Relaxed structures: Cs2Rb2OBr2

In Cs2Rb2OBr2, one O atom in 5 was replaced by F, S or Cl. All runs used one cell of 35 atoms, in which the atoms and the lattice relaxed.

Cs2Rb2OBr2 (I4/mmm), relaxed in HSE06:
{"group": "I4/mmm", "cell": {"a": 5.551, "c": 18.087}, "sites": [["Br", "4e", 0, 0, 0.366], ["Cs", "4e", 0, 0, 0.1521], ["O", "2a", 0, 0, 0], ["Rb", "4c", 0, 0.5, 0]]}

F substituting for O in Cs2Rb2OBr2 (I4/mmm), 1 in 5, relaxed in r2SCAN:
{"group": "I4/m", "cell": {"a": 12.368, "c": 18.069}, "sites": [["Br", "4e", 0, 0, 0.368], ["Br", "16i", 0.097, 0.7087, 0.1304], ["Cs", "4e", 0, 0, 0.167], ["Cs", "16i", 0.0992, 0.6989, 0.3457], ["F", "2a", 0, 0, 0], ["O", "8h", 0.1026, 0.6989, 0.5], ["Rb", "4c", 0, 0.5, 0], ["Rb", "8h", 0.0992, 0.2006, 0.5], ["Rb", "8h", 0.1026, 0.2041, 0]]}

F substituting for O in Cs2Rb2OBr2 (I4/mmm), 1 in 5, relaxed in PBEsol:
{"group": "I4/m", "cell": {"a": 12.245, "c": 17.81}, "sites": [["Br", "4e", 0, 0, 0.3675], ["Br", "16i", 0.0966, 0.7091, 0.1309], ["Cs", "4e", 0, 0, 0.1675], ["Cs", "16i", 0.1001, 0.6988, 0.3455], ["F", "2a", 0, 0, 0], ["O", "8h", 0.1026, 0.6989, 0.5], ["Rb", "4c", 0, 0.5, 0], ["Rb", "8h", 0.0991, 0.2007, 0.5], ["Rb", "8h", 0.1025, 0.2038, 0]]}

F substituting for O in Cs2Rb2OBr2 (I4/mmm), 1 in 5, relaxed in HSE06:
{"group": "I4/m", "cell": {"a": 12.464, "c": 18.2}, "sites": [["Br", "4e", 0, 0, 0.3672], ["Br", "16i", 0.0965, 0.71, 0.131], ["Cs", "4e", 0, 0, 0.1678], ["Cs", "16i", 0.0999, 0.699, 0.347], ["F", "2a", 0, 0, 0], ["O", "8h", 0.102, 0.699, 0.5], ["Rb", "4c", 0, 0.5, 0], ["Rb", "8h", 0.0992, 0.2005, 0.5], ["Rb", "8h", 0.1031, 0.205, 0]]}

S substituting for O in Cs2Rb2OBr2 (I4/mmm), 1 in 5, relaxed in r2SCAN:
{"group": "I4/m", "cell": {"a": 12.582, "c": 18.176}, "sites": [["Br", "4e", 0, 0, 0.3739], ["Br", "16i", 0.1019, 0.6958, 0.134], ["Cs", "4e", 0, 0, 0.1752], ["Cs", "16i", 0.0916, 0.6999, 0.3478], ["O", "8h", 0.0899, 0.702, 0.5], ["Rb", "4c", 0, 0.5, 0], ["Rb", "8h", 0.103, 0.1983, 0.5], ["Rb", "8h", 0.1093, 0.2167, 0], ["S", "2a", 0, 0, 0]]}

S substituting for O in Cs2Rb2OBr2 (I4/mmm), 1 in 5, relaxed in PBEsol:
{"group": "I4/m", "cell": {"a": 12.468, "c": 17.904}, "sites": [["Br", "4e", 0, 0, 0.3736], ["Br", "16i", 0.1017, 0.6946, 0.1339], ["Cs", "4e", 0, 0, 0.1751], ["Cs", "16i", 0.0898, 0.6994, 0.3475], ["O", "8h", 0.0902, 0.702, 0.5], ["Rb", "4c", 0, 0.5, 0], ["Rb", "8h", 0.1031, 0.1981, 0.5], ["Rb", "8h", 0.1095, 0.216, 0], ["S", "2a", 0, 0, 0]]}

S substituting for O in Cs2Rb2OBr2 (I4/mmm), 1 in 5, relaxed in HSE06:
{"group": "I4/m", "cell": {"a": 12.669, "c": 18.286}, "sites": [["Br", "4e", 0, 0, 0.3719], ["Br", "16i", 0.1024, 0.6944, 0.1354], ["Cs", "4e", 0, 0, 0.174], ["Cs", "16i", 0.0914, 0.6994, 0.3489], ["O", "8h", 0.0911, 0.7018, 0.5], ["Rb", "4c", 0, 0.5, 0], ["Rb", "8h", 0.1019, 0.1981, 0.5], ["Rb", "8h", 0.1093, 0.216, 0], ["S", "2a", 0, 0, 0]]}

Cl substituting for O in Cs2Rb2OBr2 (I4/mmm), 1 in 5, relaxed in r2SCAN:
{"group": "I4/m", "cell": {"a": 12.591, "c": 18.187}, "sites": [["Br", "4e", 0, 0, 0.3744], ["Br", "16i", 0.0971, 0.7066, 0.13], ["Cl", "2a", 0, 0, 0], ["Cs", "4e", 0, 0, 0.1811], ["Cs", "16i", 0.0897, 0.6989, 0.3463], ["O", "8h", 0.0919, 0.7011, 0.5], ["Rb", "4c", 0, 0.5, 0], ["Rb", "8h", 0.1022, 0.1983, 0.5], ["Rb", "8h", 0.1113, 0.2191, 0]]}

Cl substituting for O in Cs2Rb2OBr2 (I4/mmm), 1 in 5, relaxed in PBEsol:
{"group": "I4/m", "cell": {"a": 12.47, "c": 17.91}, "sites": [["Br", "4e", 0, 0, 0.3738], ["Br", "16i", 0.0962, 0.7058, 0.1306], ["Cl", "2a", 0, 0, 0], ["Cs", "4e", 0, 0, 0.181], ["Cs", "16i", 0.089, 0.6984, 0.346], ["O", "8h", 0.0922, 0.7011, 0.5], ["Rb", "4c", 0, 0.5, 0], ["Rb", "8h", 0.1022, 0.1982, 0.5], ["Rb", "8h", 0.1111, 0.2185, 0]]}

Cl substituting for O in Cs2Rb2OBr2 (I4/mmm), 1 in 5, relaxed in HSE06:
{"group": "I4/m", "cell": {"a": 12.685, "c": 18.316}, "sites": [["Br", "4e", 0, 0, 0.3728], ["Br", "16i", 0.0961, 0.7057, 0.1308], ["Cl", "2a", 0, 0, 0], ["Cs", "4e", 0, 0, 0.1809], ["Cs", "16i", 0.09, 0.6985, 0.3475], ["O", "8h", 0.0928, 0.7011, 0.5], ["Rb", "4c", 0, 0.5, 0], ["Rb", "8h", 0.101, 0.198, 0.5], ["Rb", "8h", 0.1118, 0.2191, 0]]}
